Computed properties of Ti2ZnGa3 (Cmmm)

This crystal was built from Ti2ZnAl3 (Cmmm; itself a constructed crystal) by replacing Al by Ga.

r2SCAN: meta-GGA DFT (our DFT code), gave the structure
HSE06: hybrid DFT (our DFT code), relaxed for itself
PBEsol: plane-wave DFT (our DFT code), relaxed for itself

Computing times, on virtual CPUs of a shared AMD EPYC server
Method | k-points | One run
r2SCAN (our DFT code) | 10×10×9 | 86 s on 1 CPU
r2SCAN (GPAW) | 10×10×9 | not given
PBEsol (our DFT code) | 10×10×9 | 42 s on 1 CPU
OFR2 (VASP) | 10×10×9 | not given
r2SCAN (our DFT code, second run) | 10×10×9 | 52 s on 1 CPU
HSE06 (our DFT code) | 8×8×7 | 37 s on 6 CPUs
HISS (our DFT code) | 8×8×7 | 64 s on 4 CPUs
One run is the wall time to compute the 6-atom cell from scratch, at fixed geometry with those k-points, plus any analysis of its bands, orbitals and charges, which differs between methods.

HSE06 tends to make a metal's bands too wide and its moments too large, so a GGA is often nearer to measurement. The density of states is a broadened average over interpolated bands, and can be 20% or more from the value at the Fermi level itself. The k-mesh alone can make changes of about 3% in the density of states, so its trend here is hardly resolved.

data_Ti2ZnGa3
_symmetry_space_group_name_H-M 'Cmmm'
_symmetry_Int_Tables_number 65
_cell_length_a 3.793
_cell_length_b 12.096
_cell_length_c 3.968
_cell_angle_alpha 90
_cell_angle_beta 90
_cell_angle_gamma 90
loop_
_atom_site_label
_atom_site_fract_x
_atom_site_fract_y
_atom_site_fract_z
Ga1 0 0 0
Ga2 0 0.173 0.5
Ti1 0 0.3421 0
Zn1 0 0.5 0.5

Property | Method and value
Formation energy (eV/atom) | r2SCAN gives −0.471, HSE06 gives −0.472, PBEsol gives −0.477
Volume per atom (Å³) | r2SCAN gives 15.17, HSE06 gives 15.29, PBEsol gives 14.90
Bulk modulus (GPa) | HSE06 gives 118, PBEsol gives 121
Density of states at E_F (states/eV per atom) | r2SCAN gives 0.40, HSE06 gives 0.31, PBEsol gives 0.44
Shear modulus (GPa) | HSE06 gives 81, PBEsol gives 79
Debye temperature from elasticity (K) | HSE06 gives 461, PBEsol gives 454

It has no band gap in r2SCAN, and the states at the Fermi level are mainly Ti d. It has none in HSE06 or HISS either.

At 0 K, PBEsol finds no imaginary vibration at the zone centre.